Relaxed surfaces of Y4Si2O7S3 (I41/amd)

Miller indices refer to the conventional cell with roughly a = 11.7 Å, c = 13.6 Å. A slab's termination, or an adsorbate's site, needn't be the most stable one. Unless it was free, the lattice is the bulk crystal's, which may come from another functional.

A (001) slab (56 O, 24 S, 16 Si and 32 Y atoms), relaxed in r2SCAN:
128
Lattice="11.6739 0 0 0 11.6739 0 0 0 28.9374" pbc="T T F"
S 2.489 4.672 7.832
S 9.185 4.672 7.832
O 1.517 7.49 8.187
O 10.156 7.49 8.187
O 1.873 10.376 8.295
O 9.801 10.376 8.295
O 5.837 0.141 8.648
Y 0 5.775 8.603
O 5.837 5.75 8.769
S 5.837 8.788 8.808
O 5.837 2.961 8.862
Si 1.521 8.9 8.923
Si 10.153 8.9 8.923
S 0 2.511 9.159
Y 0 11.548 9.165
Y 3.748 6.643 9.264
Y 7.925 6.643 9.264
Y 3.951 10.704 9.417
Y 7.723 10.704 9.417
O 0 9.187 9.546
Si 5.837 1.486 9.567
Si 5.837 4.401 9.652
Y 2.643 3.12 9.895
Y 9.031 3.12 9.895
O 2.739 8.735 10.022
O 8.935 8.735 10.022
O 4.336 1.32 10.269
O 7.338 1.32 10.269
O 4.42 4.51 10.475
O 7.253 4.51 10.475
S 1.69 5.731 11.038
S 9.984 5.731 11.038
S 1.743 11.528 11.227
S 9.931 11.528 11.227
O 4.413 7.142 11.505
O 7.261 7.142 11.505
O 4.459 10.374 11.601
O 7.215 10.374 11.601
O 2.705 2.881 12.163
O 8.969 2.881 12.163
Si 5.837 7.276 12.254
Y 2.731 8.74 12.272
Y 8.943 8.74 12.272
Si 5.837 10.181 12.429
O 0 3.053 12.469
Y 3.831 0.901 12.742
Y 7.843 0.901 12.742
S 5.837 2.819 12.671
Y 3.843 4.903 12.731
Y 7.831 4.903 12.731
S 0 8.621 12.729
O 5.837 8.695 13.068
Si 1.449 2.918 13.214
Si 10.225 2.918 13.214
Y 0 5.894 13.186
O 5.837 6.005 13.291
Y 0 11.405 13.366
O 5.837 11.424 13.473
O 1.552 1.492 13.96
O 10.122 1.492 13.96
O 1.688 4.341 13.959
O 9.986 4.341 13.959
S 3.004 7.045 14.469
S 8.67 7.045 14.469
S 2.833 10.466 14.468
S 8.84 10.466 14.468
O 4.149 1.496 14.978
O 7.525 1.496 14.978
O 4.285 4.345 14.977
O 7.388 4.345 14.977
O 0 6.087 15.464
Y 5.837 6.105 15.571
O 0 11.506 15.646
Si 4.388 2.919 15.723
Si 7.286 2.919 15.723
Y 5.837 11.616 15.752
O 0 8.816 15.869
Y 1.994 0.934 16.206
Y 9.68 0.934 16.206
Y 2.006 4.936 16.195
Y 9.668 4.936 16.195
S 5.837 8.89 16.208
S 0 3.018 16.266
O 5.837 2.784 16.468
Si 0 7.329 16.509
Y 3.106 8.771 16.666
Y 8.568 8.771 16.666
Si 0 10.235 16.683
O 3.132 2.956 16.774
O 8.542 2.956 16.774
O 1.378 7.137 17.337
O 10.296 7.137 17.337
O 1.424 10.368 17.432
O 10.25 10.368 17.432
S 4.094 5.983 17.711
S 7.58 5.983 17.711
S 4.147 0.106 17.899
S 7.527 0.106 17.899
O 1.417 1.327 18.462
O 10.257 1.327 18.462
O 1.501 4.517 18.669
O 10.173 4.517 18.669
O 3.098 8.776 18.915
O 8.576 8.776 18.915
Y 3.194 2.717 19.043
Y 8.48 2.717 19.043
Si 0 1.435 19.286
Si 0 4.351 19.371
O 5.837 8.324 19.392
Y 1.886 6.807 19.521
Y 9.788 6.807 19.521
Y 2.088 10.868 19.673
Y 9.585 10.868 19.673
S 5.837 3.326 19.778
Y 5.837 5.963 19.772
Si 4.316 8.611 20.015
Si 7.358 8.611 20.015
O 0 2.876 20.076
S 0 8.722 20.129
O 0 0.087 20.168
Y 5.837 0.062 20.334
O 0 5.696 20.289
O 3.964 7.135 20.642
O 7.71 7.135 20.642
O 4.32 10.021 20.751
O 7.354 10.021 20.751
S 3.348 1.165 21.106
S 8.326 1.165 21.106

A (101) slab (56 O, 24 S, 16 Si and 32 Y atoms), relaxed in r2SCAN with the first 66 atoms held:
128
Lattice="10.7068 0 0 4.3426 9.7866 0 0 0 33.0368" pbc="T T F"
S 1.944 2.704 12.084
S 10.785 5.573 12.084
Y 8.046 6.321 12.5
Y 5.859 9.684 12.5
O 9.992 1.052 12.802
O 8.197 3.814 12.802
Si 4.734 4.818 12.937
Si 13.849 7.267 12.937
S 6.87 0.986 13.193
O 3.747 0.66 13.418
O 3.486 5.748 13.399
O 9.648 8.05 13.418
O 6.09 5.477 13.538
O 4.294 8.238 13.538
O 4.741 3.331 13.626
Y 10.422 3.296 13.616
O 12.492 7.876 13.626
O 7.139 8.124 13.784
Si 8.495 9.006 14.044
Y 9.057 0.015 14.717
Y 6.87 3.379 14.717
Y 3.317 2.346 15.107
O 8.998 2.37 15.135
Y 11.015 6.974 15.107
S 1.089 0.708 15.219
S 8.614 5.601 15.219
Y 5.661 7.163 15.228
S 12.223 4.467 15.41
O 8.839 9.229 15.616
O 5.543 1.828 15.92
O 11.443 9.218 15.92
Si 5.745 0.255 16.264
S 5.126 4.774 16.518
S 13.967 7.642 16.518
Si 9.005 2.375 16.773
O 9.208 0.802 17.117
O 7.649 3.198 17.117
O 10.253 3.187 17.421
S 6.87 7.949 17.627
S 2.954 1.921 17.818
Y 2.725 5.253 17.809
S 10.479 6.815 17.818
Y 0.726 0.283 17.929
O 5.752 0.259 17.902
Y 8.078 5.442 17.929
Y 5.693 2.614 18.32
Y 12.223 9.037 18.32
Si 10.597 3.41 18.993
O 11.954 4.292 19.253
O 6.6 4.54 19.411
Y 8.67 9.12 19.421
O 14.352 9.085 19.411
O 4.092 4.178 19.499
O 13.003 6.939 19.499
O 11.003 1.969 19.619
O 9.445 4.366 19.619
O 4.9 6.668 19.638
S 7.88 1.643 19.844
Si 5.244 5.149 20.1
Si 3.651 7.598 20.1
O 4.758 1.577 20.235
O 10.896 8.602 20.235
Y 2.527 2.731 20.537
Y 11.046 6.095 20.537
S 8.308 6.843 20.953
S 6.442 9.712 20.953
S 9.468 0.817 7.807
O 7.056 6.268 8.238
O 5.572 8.781 8.244
S 11.147 4.05 8.659
Si 6.699 7.762 8.738
O 8.162 8.553 8.698
Y 1.258 1.407 8.928
S 3.868 2.669 8.926
S 11.516 7.763 8.859
Y 7.211 0.844 9.076
O 3.829 6.013 9.053
Y 9.456 6.02 9.23
Y 14.261 8.186 9.324
Y 5.602 4.863 9.393
Si 8.57 9.05 10.205
Y 2.358 4.98 10.299
O 5.56 0.161 10.419
O 6.697 2.745 10.467
O 7.971 4.926 10.514
O 0.218 0.351 10.566
O 8.406 0.023 10.726
O 3.069 0.183 10.825
O 9.271 2.525 10.793
S 5.992 7.336 10.789
O 9.008 7.632 10.887
Si 7.986 3.443 11.21
Si 9.587 0.998 11.252
O 4.605 4.486 11.364
O 13.493 7.256 11.359
Y 4.61 1.963 11.613
Y 11.207 8.341 11.713
Y 7.885 4.075 21.324
Y 10.14 0.667 21.424
O 5.6 5.16 21.678
O 3.781 7.93 21.673
Si 5.163 1.631 21.785
Si 11.106 8.973 21.827
O 10.084 4.784 22.15
O 5.479 0.105 22.244
O 11.681 2.446 22.212
S 2.393 5.08 22.248
O 6.344 2.607 22.311
O 3.826 2.279 22.47
O 11.122 7.49 22.523
O 9.19 2.469 22.618
O 12.395 9.671 22.57
Y 6.028 7.436 22.738
Si 10.523 3.366 22.832
Y 13.491 7.553 23.644
Y 4.832 4.23 23.712
Y 9.637 6.396 23.807
Y 7.539 1.785 23.961
O 4.557 6.403 23.984
Y 2.785 1.222 24.108
S 4.518 9.747 24.111
S 7.576 4.653 24.178
O 10.93 3.863 24.339
Si 12.394 4.654 24.299
S 7.946 8.366 24.378
O 2.813 3.635 24.793
O 12.037 6.148 24.799
S 5.282 1.813 25.229

A (211) slab (84 O, 36 S, 24 Si and 48 Y atoms), relaxed in r2SCAN:
192
Lattice="10.7068 0 0 2.3209 17.8009 0 0 0 29.47" pbc="T T F"
S 5.722 0.271 6.745
O 8.274 2.541 7.657
S 3.214 13.202 7.773
Y 11.596 11.832 7.956
S 1.39 9.204 8.111
O 6.757 11.89 8.094
O 10.593 16.076 8.073
Si 8.475 3.915 8.312
Y 11.16 6.713 8.288
S 0.047 0.326 8.361
Y 7.929 0.387 8.437
O 9.517 11.348 8.372
O 7.068 15.457 8.372
Si 7.215 17.1 8.357
O 9.909 4.605 8.465
O 2.823 2.605 8.599
S 8.642 7.616 8.604
Y 12.591 15.527 8.652
Y 6.072 6.832 8.848
O 1.889 5.165 8.887
Y 5.794 13.683 8.89
O 7.317 4.712 9.039
O 4.594 5.28 9.025
Si 8.054 11.703 9.001
O 5.86 17.791 8.969
Y 0.803 2.987 9.244
O 11.194 13.744 9.223
S 5.078 9.153 9.337
Y 9.191 15.107 9.509
O 8.387 17.3 9.544
Si 3.261 1.449 9.601
Si 3.194 5.338 9.842
O 8.052 13.171 9.772
O 11.71 11.495 10.183
Y 10.17 9.646 10.3
O 8.071 10.687 10.346
O 11.011 7.154 10.401
O 9.787 2.096 10.5
O 2.98 6.843 10.537
S 3.993 15.67 10.503
O 4.527 1.843 10.571
Y 5.774 3.719 10.591
O 1.975 1.52 10.685
O 7.204 1.849 10.712
Y 3.168 10.529 10.706
Si 11.35 13.037 10.688
Y 9.046 5.918 10.932
S 10.91 16.713 11.017
O 3.592 4.459 11.188
S 5.26 12.229 11.236
Y 0.321 0.127 11.296
Si 1.658 7.44 11.273
Si 8.539 2.45 11.438
O 1.604 9.069 11.368
S 6.319 6.461 11.468
Y 6.707 9.308 11.49
O 1.953 13.475 11.545
O 10.079 13.622 11.491
Y 5.853 0.241 11.651
O 8.085 4.007 11.69
S 11.277 4.429 11.671
O 8.921 8.264 11.717
S 7.625 15.368 11.879
Y 8.057 12.615 12.035
Y 2.697 2.709 12.543
O 1.8 7.026 12.832
S 10.182 10.891 12.829
O 8.84 1.832 12.93
O 2.623 11.33 12.894
Y 5.055 15.147 12.905
S 4.382 8.925 12.962
Si 2.245 12.906 13.039
Y 4.003 6.123 13.067
S 3.489 0.08 13.162
O 9.049 6.214 13.181
O 7.085 10.833 13.212
Y 10.397 15.199 13.235
O 0.751 1.654 13.271
S 5.447 3.175 13.267
Si 9.056 7.856 13.296
O 3.595 13.53 13.726
S 2.227 16.402 13.663
Y 1.639 9.332 13.775
Si 10.07 2.167 13.944
O 6.379 13.375 13.918
O 7.715 8.478 13.98
O 8.933 13.614 14.044
O 2.658 4.621 14.082
Y 7.699 4.604 14.093
Y 4.849 11.59 14.06
O 11.78 13.396 14.05
O 10.357 8.107 14.215
Y 11.202 5.69 14.257
S 9.291 17.538 14.317
O 9.886 3.71 14.429
Si 7.484 9.992 14.553
Si 7.566 13.805 14.917
O 2.842 2.286 15.041
Y 1.526 0.306 15.214
S 5.758 6.259 15.153
O 4.692 15.69 15.255
Y 5.029 1.392 15.377
O 10.071 1.376 15.388
O 6.116 10.183 15.426
O 3.269 10.401 15.42
Y 10.201 12.207 15.41
Si 2.658 3.829 15.526
O 7.334 15.319 15.49
O 8.67 10.423 15.552
O 11.454 10.267 15.744
Y 2.703 14.466 15.695
S 2.115 7.396 15.807
S 7.282 2.821 16.203
O 1.271 4.342 16.199
Y 4.653 8.598 16.235
Si 5.993 15.941 16.174
S 9.24 5.916 16.308
O 7.964 12.964 16.258
O 6 17.583 16.289
Si 2.098 10.891 16.431
Y 11.046 17.674 16.403
O 3.889 4.164 16.54
S 10.668 14.872 16.508
Y 9.995 8.65 16.565
O 1.72 12.467 16.576
S 4.868 12.906 16.641
O 2.542 16.771 16.639
Y 10.031 3.288 16.927
Y 6.992 11.182 17.435
S 7.424 8.429 17.591
S 1.452 1.567 17.799
O 4.643 1.99 17.78
Y 6.876 5.756 17.819
O 6.129 15.533 17.753
O 2.39 10.322 17.925
Si 4.189 3.546 18.032
O 4.97 10.175 17.979
Y 8.342 14.49 17.98
S 8.73 17.336 18.002
O 2.739 14.728 18.102
Y 1.701 5.87 18.174
S 9.79 11.569 18.234
Si 2.684 16.357 18.197
O 9.136 1.538 18.282
Y 3.683 0.078 18.538
S 4.139 7.084 18.454
O 5.525 4.147 18.758
O 10.753 4.477 18.785
Si 3.7 10.76 18.782
Y 11.882 13.268 18.764
Y 6.954 2.277 18.879
O 8.201 4.153 18.899
O 12.069 16.955 18.933
O 2.941 3.9 18.97
S 11.056 8.127 18.967
O 6.979 13.11 19.124
O 4.038 16.643 19.069
Y 4.879 14.151 19.17
O 3.339 12.302 19.287
Si 9.535 0.658 19.628
O 6.997 10.626 19.698
Si 9.467 4.547 19.869
O 6.662 6.497 19.926
Y 5.859 8.69 19.961
S 9.971 14.644 20.133
Y 1.219 3.009 20.226
O 3.855 10.054 20.247
O 8.134 0.717 20.446
O 5.411 1.284 20.431
O 9.189 6.006 20.501
Si 6.996 12.094 20.469
O 0.133 0.831 20.583
Y 9.255 10.114 20.58
Y 8.978 16.965 20.622
Y 2.459 8.27 20.818
O 9.905 3.391 20.871
S 6.407 16.181 20.866
O 2.82 1.391 21.005
Y 4.799 5.609 21.033
S 1.975 5.67 21.109
Si 7.834 6.697 21.113
O 7.981 8.34 21.098
O 5.532 12.449 21.098
Si 4.253 2.081 21.158
Y 3.89 17.084 21.182
O 4.457 7.721 21.397
O 8.292 11.907 21.376
S 2.952 14.593 21.359
Y 3.454 11.965 21.514
S 11.836 10.595 21.697
O 4.455 3.455 21.813
S 7.006 5.725 22.725
